Relaxed structures: Imma SiB3(010) on Fm-3m Xe(110)

1 cell of SiB3(010) on 2 of Xe(110), with [001] along [001]; the film is strained by +3.6% and −1.3% in the plane and −0.2% along its normal. The learned potential PET-MAD placed the film on the substrate, for up to three pairs of terminations. DFT then relaxed up to 6 Å on each side of the interface, with the rest of the substrate held and the rest of the film rigid, and the same atoms of each slab alone.

The interface (96 B, 32 Si and 18 Xe atoms), relaxed in r2SCAN+rVV10:
146
Lattice="0 6.1209 0 -8.6563 0 0 0 0 60.48" pbc="T T F"
Xe -4.349 0.002 7.357
Xe -0.021 0.002 7.357
Xe -6.516 3.061 9.615
Xe -2.188 3.061 9.615
Xe -4.354 6.117 11.825
Xe -0.026 6.117 11.825
Xe -6.492 3.061 14.047
Xe -2.164 3.061 14.047
Xe -4.328 0 16.211
Xe 0 0 16.211
Xe -6.492 3.061 18.375
Xe -2.164 3.061 18.375
Xe -4.304 0.044 20.565
Xe -8.624 0.056 20.664
Xe -6.428 3.209 22.92
Xe -2.064 3.184 23.002
Xe -4.174 0.08 24.972
Xe -8.498 0.379 25.542
Si -1.828 3.562 27.786
Si -1.951 1.316 28.475
Si -4.1 0.63 29.012
Si -0.059 3.702 29.245
B -0.434 0.699 29.724
B -2.802 3.69 29.691
B -7.308 0.681 29.784
B -4.516 3.678 29.949
B -3.789 5.149 30.184
B -8.18 5.371 30.169
B -8.135 2.094 30.267
B -3.763 2.219 30.257
B -6.628 1.613 31.124
B -5.298 2.72 31.146
B -5.308 4.669 31.098
B -2.305 4.691 31.125
B -6.644 5.791 31.062
B -0.971 5.812 31.134
B -0.958 1.627 31.194
B -2.289 2.75 31.191
B -3.817 5.128 31.995
B -8.119 5.354 31.991
B -8.097 2.028 32.068
B -3.798 2.325 32.066
B -7.167 0.622 32.528
B -4.753 3.719 32.543
B -2.88 3.736 32.548
B -0.377 0.63 32.552
Si -3.804 0.664 33.086
Si -8.096 3.695 33.081
Si -6.141 0.263 34.26
Si -1.445 0.264 34.26
Si -5.793 4.094 34.257
Si -1.83 4.093 34.26
Si -3.803 0.671 35.441
Si -8.131 3.688 35.437
B -7.184 0.632 35.974
B -0.401 0.628 35.972
B -4.747 3.728 35.973
B -2.874 3.733 35.971
B -8.12 2.021 36.463
B -3.812 2.341 36.463
B -3.803 5.12 36.52
B -8.13 5.36 36.52
B -6.629 1.609 37.371
B -0.969 1.613 37.363
B -5.301 2.747 37.37
B -2.304 2.744 37.362
B -5.298 4.673 37.413
B -2.301 4.67 37.403
B -6.633 5.804 37.413
B -0.972 5.807 37.403
B -8.127 2.058 38.255
B -3.803 2.301 38.253
B -3.79 5.079 38.311
B -8.14 5.399 38.309
B -7.202 0.67 38.804
B -0.417 0.664 38.8
B -4.728 3.686 38.802
B -2.857 3.693 38.801
Si -3.806 0.629 39.33
Si -8.126 3.731 39.333
Si -6.158 1.032 40.515
Si -1.465 1.033 40.512
Si -5.773 3.324 40.515
Si -1.813 3.323 40.516
Si -3.803 0.628 41.692
Si -8.131 3.731 41.696
B -7.202 0.672 42.227
B -0.418 0.668 42.228
B -4.729 3.688 42.228
B -2.855 3.693 42.23
B -3.792 5.081 42.719
B -8.14 5.401 42.719
B -8.131 2.06 42.776
B -3.802 2.299 42.775
B -5.297 4.674 43.618
B -2.301 4.67 43.626
B -6.632 5.804 43.617
B -0.973 5.807 43.625
B -6.63 1.609 43.658
B -0.97 1.613 43.669
B -5.301 2.747 43.658
B -2.304 2.744 43.668
B -3.799 5.118 44.511
B -8.132 5.361 44.508
B -8.118 2.019 44.566
B -3.812 2.339 44.564
B -7.186 0.632 45.057
B -0.4 0.626 45.058
B -4.745 3.724 45.056
B -2.874 3.731 45.059
Si -3.798 0.671 45.588
Si -8.134 3.689 45.585
Si -6.141 0.263 46.771
Si -1.445 0.264 46.77
Si -5.793 4.094 46.768
Si -1.83 4.093 46.771
Si -3.796 0.672 47.933
Si -8.134 3.689 47.931
B -7.218 0.621 48.478
B -0.423 0.623 48.484
B -4.718 3.737 48.477
B -2.855 3.743 48.488
B -8.145 2.025 48.952
B -3.782 2.34 48.952
B -3.795 5.135 49.023
B -8.147 5.349 49.022
B -6.631 1.622 49.827
B -5.299 2.73 49.837
B -0.985 1.61 49.877
B -2.292 2.745 49.882
B -5.303 4.68 49.89
B -2.302 4.688 49.939
B -6.633 5.796 49.896
B -0.984 5.811 49.936
B -8.127 2.092 50.742
B -3.805 2.271 50.739
B -3.832 5.111 50.824
B -8.121 5.373 50.826
B -0.253 0.685 51.153
B -3.014 3.684 51.159
B -7.186 0.681 51.312
B -4.731 3.677 51.311
Si -4.193 0.643 51.813
Si -7.926 3.725 51.841
Si -5.997 3.178 52.83
Si -6.047 0.862 53.081

The strained slab of Imma SiB3(010) alone (96 B and 32 Si atoms), relaxed in r2SCAN+rVV10:
128
Lattice="0 6.1209 0 -8.6563 0 0 0 0 38.4" pbc="T T F"
Si -1.825 3.587 6.471
Si -1.984 1.337 7.166
Si -4.14 0.653 7.687
Si -0.062 3.717 7.931
B -0.45 0.715 8.406
B -2.818 3.712 8.367
B -7.316 0.697 8.469
B -4.534 3.696 8.628
B -3.774 2.239 8.938
B -3.808 5.171 8.863
B -8.194 5.388 8.855
B -8.149 2.11 8.952
B -6.642 1.63 9.812
B -5.311 2.736 9.829
B -5.326 4.684 9.781
B -2.324 4.712 9.803
B -6.66 5.807 9.75
B -0.986 5.83 9.818
B -0.974 1.644 9.878
B -2.304 2.773 9.869
B -3.809 2.345 10.746
B -3.834 5.148 10.676
B -8.135 5.371 10.677
B -8.113 2.043 10.753
B -7.182 0.639 11.214
B -0.393 0.647 11.235
B -4.769 3.738 11.225
B -2.894 3.757 11.228
Si -3.821 0.684 11.767
Si -8.111 3.711 11.763
Si -6.157 0.28 12.942
Si -1.461 0.281 12.941
Si -5.809 4.111 12.939
Si -1.846 4.11 12.942
Si -3.819 0.688 14.123
Si -8.147 3.706 14.119
B -7.2 0.65 14.656
B -0.417 0.645 14.654
B -4.763 3.746 14.655
B -2.89 3.75 14.653
B -8.136 2.038 15.145
B -3.828 2.358 15.145
B -3.819 5.138 15.202
B -8.146 5.377 15.202
B -0.985 1.631 16.045
B -2.321 2.761 16.044
B -6.645 1.627 16.053
B -5.317 2.765 16.052
B -5.314 4.691 16.095
B -2.318 4.687 16.084
B -6.649 5.822 16.095
B -0.989 5.825 16.085
B -8.143 2.075 16.937
B -3.82 2.318 16.934
B -3.806 5.097 16.993
B -8.156 5.417 16.991
B -7.218 0.688 17.486
B -0.433 0.682 17.482
B -4.744 3.704 17.484
B -2.874 3.71 17.483
Si -3.823 0.647 18.012
Si -8.142 3.749 18.015
Si -6.174 1.05 19.197
Si -1.481 1.051 19.194
Si -5.79 3.342 19.197
Si -1.829 3.341 19.198
Si -3.819 0.645 20.374
Si -8.147 3.749 20.378
B -7.218 0.69 20.908
B -0.435 0.685 20.91
B -4.745 3.706 20.909
B -2.872 3.711 20.912
B -3.808 5.099 21.401
B -8.157 5.419 21.401
B -8.147 2.078 21.457
B -3.818 2.317 21.457
B -6.646 1.627 22.34
B -5.317 2.764 22.34
B -5.313 4.691 22.3
B -2.317 4.687 22.308
B -6.649 5.822 22.299
B -0.989 5.825 22.307
B -0.986 1.63 22.35
B -2.321 2.761 22.35
B -8.134 2.036 23.248
B -3.828 2.357 23.246
B -3.815 5.136 23.192
B -8.148 5.379 23.19
B -7.202 0.65 23.738
B -0.416 0.643 23.739
B -4.761 3.742 23.738
B -2.89 3.748 23.741
Si -3.814 0.688 24.27
Si -8.151 3.707 24.267
Si -5.809 4.111 25.449
Si -6.157 0.28 25.453
Si -1.461 0.281 25.452
Si -1.846 4.11 25.453
Si -3.813 0.69 26.615
Si -8.15 3.707 26.613
B -7.234 0.638 27.16
B -0.439 0.64 27.166
B -4.734 3.755 27.159
B -2.871 3.76 27.17
B -8.162 2.043 27.633
B -3.798 2.357 27.634
B -3.811 5.153 27.705
B -8.164 5.367 27.704
B -6.647 1.639 28.509
B -5.315 2.748 28.519
B -1.001 1.627 28.559
B -2.308 2.763 28.564
B -5.32 4.698 28.572
B -2.319 4.705 28.621
B -6.65 5.814 28.578
B -1 5.829 28.617
B -8.143 2.11 29.424
B -3.821 2.288 29.421
B -3.848 5.128 29.506
B -8.137 5.391 29.508
B -0.27 0.702 29.834
B -3.03 3.701 29.841
B -7.202 0.699 29.994
B -4.747 3.695 29.993
Si -4.209 0.661 30.495
Si -7.942 3.743 30.523
Si -6.013 3.195 31.511
Si -6.063 0.879 31.763
